Relaxed surfaces of La4ThPd2Te8 (I-4)

Miller indices refer to the conventional cell with roughly a = 9.8 Å, c = 9.6 Å. A slab's termination, or an adsorbate's site, needn't be the most stable one. Unless it was free, the lattice is the bulk crystal's, which may come from another functional.

A (100) slab (8 La, 4 Pd, 16 Te and 2 Th atoms), relaxed in r2SCAN+rVV10:
30
Lattice="9.641 0 0 0 9.8455 0 0 0 25.3874" pbc="T T F"
La 0.8 6.39 8.011
Te 7.52 5.184 8.248
Te 9.042 9.03 8.438
Te 2.018 3.433 9.066
La 8.555 2.253 9.182
Te 5.38 1.807 9.6
Pd 9.57 4.901 10.243
Th 4.961 4.783 10.284
Pd 7.173 9.769 10.443
Te 2.063 6.615 10.885
Te 5.439 7.774 10.869
La 8.54 7.356 11.714
Te 9.2 0.701 12.07
Te 7.688 4.238 12.115
La 1.26 3.527 12.586
La 6.081 1.395 12.802
Te 2.867 0.685 13.273
Te 4.38 4.222 13.317
La 3.719 7.412 13.673
Te 0.618 6.995 14.518
Te 6.884 8.153 14.503
Pd 2.352 4.999 14.944
Pd 4.749 0.022 15.144
Th 0.141 0.139 15.104
Te 0.56 3.116 15.787
La 3.735 2.669 16.205
Te 6.838 1.49 16.322
Te 4.222 5.739 16.95
Te 2.7 9.585 17.139
La 5.62 8.378 17.377

A (100) slab with CO added as an adsorbate (1 C, 8 La, 1 O, 4 Pd, 16 Te and 2 Th atoms), relaxed in r2SCAN+rVV10 with the first 16 atoms held:
32
Lattice="9.641 0 0 0 9.8455 0 0 0 25.3874" pbc="T T F"
La 0.8 6.39 6.761
Te 7.52 5.184 6.998
Te 9.042 9.03 7.188
Te 2.018 3.433 7.816
La 8.555 2.253 7.932
Te 5.38 1.807 8.35
Th 4.961 4.783 9.034
Pd 9.57 4.901 8.993
Pd 7.173 9.769 9.193
Te 2.063 6.615 9.635
Te 5.439 7.774 9.619
La 8.54 7.356 10.464
Te 9.2 0.701 10.82
Te 7.688 4.238 10.865
La 1.26 3.527 11.336
La 6.081 1.395 11.552
Te 2.891 0.686 12.027
Te 4.375 4.224 12.07
La 3.707 7.408 12.442
Te 6.879 8.157 13.195
Te 0.595 6.955 13.253
Pd 2.351 5.009 13.712
Th 0.141 0.121 13.897
Pd 4.764 9.826 13.912
Te 0.561 3.118 14.546
Te 6.825 1.501 15.035
La 3.716 2.635 14.951
Te 4.253 5.708 15.687
C 8.851 8.393 15.73
Te 2.739 9.533 15.884
La 5.73 8.309 16.117
O 8.404 7.779 16.609

A (100) slab with CO added as an adsorbate (1 C, 8 La, 1 O, 4 Pd, 16 Te and 2 Th atoms), relaxed in r2SCAN+rVV10 with the first 16 atoms held:
32
Lattice="9.641 0 0 0 9.8455 0 0 0 25.3874" pbc="T T F"
La 0.8 6.39 6.761
Te 7.52 5.184 6.998
Te 9.042 9.03 7.188
Te 2.018 3.433 7.816
La 8.555 2.253 7.932
Te 5.38 1.807 8.35
Th 4.961 4.783 9.034
Pd 9.57 4.901 8.993
Pd 7.173 9.769 9.193
Te 2.063 6.615 9.635
Te 5.439 7.774 9.619
La 8.54 7.356 10.464
Te 9.2 0.701 10.82
Te 7.688 4.238 10.865
La 1.26 3.527 11.336
La 6.081 1.395 11.552
Te 2.869 0.682 12.02
Te 4.382 4.224 12.069
La 3.714 7.414 12.421
Te 0.612 6.987 13.264
Te 6.877 8.144 13.262
Pd 2.357 5.006 13.7
Pd 4.752 0.007 13.885
Th 0.14 0.134 13.859
Te 0.565 3.111 14.516
La 3.724 2.651 14.946
Te 6.832 1.506 15.059
Te 4.226 5.721 15.718
Te 2.672 9.581 15.868
La 5.644 8.383 16.158
O 8.074 5.388 16.308
C 7.409 6.302 16.271

A (100) slab with CO added as an adsorbate (1 C, 8 La, 1 O, 4 Pd, 16 Te and 2 Th atoms), relaxed in r2SCAN+rVV10 with the first 16 atoms held:
32
Lattice="9.641 0 0 0 9.8455 0 0 0 25.3874" pbc="T T F"
La 0.8 6.39 6.761
Te 7.52 5.184 6.998
Te 9.042 9.03 7.188
Te 2.018 3.433 7.816
La 8.555 2.253 7.932
Te 5.38 1.807 8.35
Th 4.961 4.783 9.034
Pd 9.57 4.901 8.993
Pd 7.173 9.769 9.193
Te 2.063 6.615 9.635
Te 5.439 7.774 9.619
La 8.54 7.356 10.464
Te 9.2 0.701 10.82
Te 7.688 4.238 10.865
La 1.26 3.527 11.336
La 6.081 1.395 11.552
Te 2.864 0.683 12.034
Te 4.381 4.222 12.071
La 3.73 7.416 12.425
Te 6.894 8.18 13.241
Te 0.624 6.989 13.265
Pd 2.357 4.992 13.701
Th 0.118 0.129 13.845
Pd 4.741 0.02 13.906
Te 0.563 3.106 14.541
La 3.734 2.66 14.96
Te 6.836 1.5 15.069
Te 4.239 5.742 15.676
Te 2.704 9.575 15.879
La 5.621 8.388 16.185
C 4.098 7.668 18.334
O 3.409 7.329 19.167

A (100) slab with CO added as an adsorbate (1 C, 8 La, 1 O, 4 Pd, 16 Te and 2 Th atoms), relaxed in r2SCAN+rVV10 with the first 16 atoms held:
32
Lattice="9.641 0 0 0 9.8455 0 0 0 25.3874" pbc="T T F"
La 0.8 6.39 6.761
Te 7.52 5.184 6.998
Te 9.042 9.03 7.188
Te 2.018 3.433 7.816
La 8.555 2.253 7.932
Te 5.38 1.807 8.35
Th 4.961 4.783 9.034
Pd 9.57 4.901 8.993
Pd 7.173 9.769 9.193
Te 2.063 6.615 9.635
Te 5.439 7.774 9.619
La 8.54 7.356 10.464
Te 9.2 0.701 10.82
Te 7.688 4.238 10.865
La 1.26 3.527 11.336
La 6.081 1.395 11.552
Te 2.862 0.683 12.037
Te 4.376 4.222 12.068
La 3.716 7.405 12.442
Te 0.609 6.988 13.265
Te 6.903 8.155 13.257
Pd 2.325 4.983 13.689
Th 0.135 0.126 13.892
Pd 4.768 9.824 13.879
Te 0.53 3.11 14.55
La 3.697 2.644 14.929
Te 6.793 1.529 15.008
Te 4.21 5.68 15.701
Te 2.766 9.547 15.82
La 5.634 8.32 16.16
C 8.127 9.159 16.572
O 9.236 9.455 16.679
